Relaxed crystal structures

Sc2Ga3 (Fdd2), relaxed in r2SCAN:
{"group": "Fdd2", "cell": {"a": 9.562, "b": 13.854, "c": 5.522}, "sites": [["Sc", "16b", 0.073, 0.1973, 0], ["Ga", "8a", 0, 0, 0.1489], ["Ga", "16b", 0.0676, 0.1175, 0.5074]]}

Sc2CrBe3 (P63/mmc), relaxed in r2SCAN:
{"group": "P6_3/mmc", "cell": {"a": 4.951, "c": 8.041}, "sites": [["Sc", "4f", "1/3", "2/3", 0.0609], ["Cr", "2a", 0, 0, 0], ["Be", "6h", 0.8334, 0.6668, 0.25]]}

Sc2CrBe3 (P63/mmc), no spin, relaxed in r2SCAN:
{"group": "P6_3/mmc", "cell": {"a": 4.896, "c": 7.844}, "sites": [["Sc", "4f", "1/3", "2/3", 0.0554], ["Cr", "2a", 0, 0, 0], ["Be", "6h", 0.8403, 0.6806, 0.25]]}

Sc2RuZn5 (Pn-3m), relaxed in r2SCAN:
{"group": "Pn-3m", "origin": 2, "cell": {"a": 6.276}, "sites": [["Sc", "4b", 0, 0, 0], ["Zn", "4c", 0.5, 0.5, 0.5], ["Ru", "2a", 0.25, 0.25, 0.25], ["Zn", "6d", 0.25, 0.75, 0.75]]}

Sc3Ni2Cu5Zn4 (R-3m), relaxed in r2SCAN:
{"group": "R-3m", "cell": {"a": 4.259, "c": 37.087}, "sites": [["Sc", "3a", 0, 0, 0], ["Ni", "6c", 0, 0, 0.0719], ["Zn", "6c", 0, 0, 0.1421], ["Cu", "6c", 0, 0, 0.21], ["Zn", "6c", 0, 0, 0.2851], ["Cu", "6c", 0, 0, 0.3586], ["Sc", "6c", 0, 0, 0.4277], ["Cu", "3b", 0, 0, 0.5]]}

Sc3Pd2Au5Zn4 (R-3m), relaxed in r2SCAN:
{"group": "R-3m", "cell": {"a": 4.528, "c": 39.431}, "sites": [["Sc", "3a", 0, 0, 0], ["Au", "6c", 0, 0, 0.0729], ["Zn", "6c", 0, 0, 0.1424], ["Pd", "6c", 0, 0, 0.2095], ["Zn", "6c", 0, 0, 0.2828], ["Au", "6c", 0, 0, 0.3581], ["Sc", "6c", 0, 0, 0.4299], ["Au", "3b", 0, 0, 0.5]]}

Sc3Ru2Cu3Zn4 (P4/mmm), no spin, relaxed in r2SCAN:
{"group": "P4/mmm", "cell": {"a": 3.177, "c": 17.691}, "sites": [["Sc", "1a", 0, 0, 0], ["Ru", "2h", 0.5, 0.5, 0.0928], ["Sc", "2g", 0, 0, 0.1758], ["Zn", "2h", 0.5, 0.5, 0.2785], ["Cu", "2g", 0, 0, 0.3506], ["Zn", "2h", 0.5, 0.5, 0.4256], ["Cu", "1b", 0, 0, 0.5]]}

Sc4Ru3Cu4Zn7 (P4/mmm), relaxed in r2SCAN:
{"group": "P4/mmm", "cell": {"a": 3.15, "c": 26.666}, "sites": [["Ru", "1c", 0.5, 0.5, 0], ["Sc", "2g", 0, 0, 0.0599], ["Ru", "2h", 0.5, 0.5, 0.1224], ["Sc", "2g", 0, 0, 0.1781], ["Zn", "2h", 0.5, 0.5, 0.2484], ["Cu", "2g", 0, 0, 0.2968], ["Zn", "2h", 0.5, 0.5, 0.3471], ["Zn", "2g", 0, 0, 0.401], ["Cu", "2h", 0.5, 0.5, 0.4505], ["Zn", "1b", 0, 0, 0.5]]}

Sc4Ru3Cu4Zn7 (P4/mmm), no spin, relaxed in r2SCAN:
{"group": "P4/mmm", "cell": {"a": 3.156, "c": 26.882}, "sites": [["Ru", "1a", 0, 0, 0], ["Zn", "2h", 0.5, 0.5, 0.0499], ["Cu", "2g", 0, 0, 0.1026], ["Zn", "2h", 0.5, 0.5, 0.1487], ["Sc", "2g", 0, 0, 0.2179], ["Ru", "2h", 0.5, 0.5, 0.2756], ["Sc", "2g", 0, 0, 0.3332], ["Zn", "2h", 0.5, 0.5, 0.4024], ["Cu", "2g", 0, 0, 0.4494], ["Zn", "1d", 0.5, 0.5, 0.5]]}

Sc3Ru2Ag3Zn4 (P4/mmm), relaxed in r2SCAN:
{"group": "P4/mmm", "cell": {"a": 3.272, "c": 18.251}, "sites": [["Sc", "1a", 0, 0, 0], ["Ru", "2h", 0.5, 0.5, 0.089], ["Sc", "2g", 0, 0, 0.1663], ["Zn", "2h", 0.5, 0.5, 0.2609], ["Ag", "2g", 0, 0, 0.3386], ["Zn", "2h", 0.5, 0.5, 0.4192], ["Ag", "1b", 0, 0, 0.5]]}
